Relaxed crystal structures

RuMo2Se4 (P1), relaxed in r2SCAN+rVV10:
{"group": "P1", "cell": {"a": 6.653, "b": 6.689, "c": 6.694, "alpha": 93.81, "beta": 94.56, "gamma": 93.21}, "sites": [["Ru", "1a", 0.0489, 0.4112, 0.2356], ["Mo", "1a", 0.9608, 0.589, 0.7666], ["Ru", "1a", 0.0906, 0.7651, 0.4488], ["Mo", "1a", 0.9158, 0.2358, 0.5506], ["Mo", "1a", 0.2672, 0.4521, 0.59], ["Mo", "1a", 0.7351, 0.5432, 0.415], ["Se", "1a", 0.1361, 0.2662, 0.8808], ["Se", "1a", 0.8755, 0.72, 0.1286], ["Se", "1a", 0.2368, 0.1231, 0.3697], ["Se", "1a", 0.7829, 0.8756, 0.6229], ["Se", "1a", 0.2944, 0.7924, 0.7812], ["Se", "1a", 0.7192, 0.2103, 0.2088], ["Se", "1a", 0.3684, 0.6261, 0.2673], ["Se", "1a", 0.6291, 0.3744, 0.7328]]}
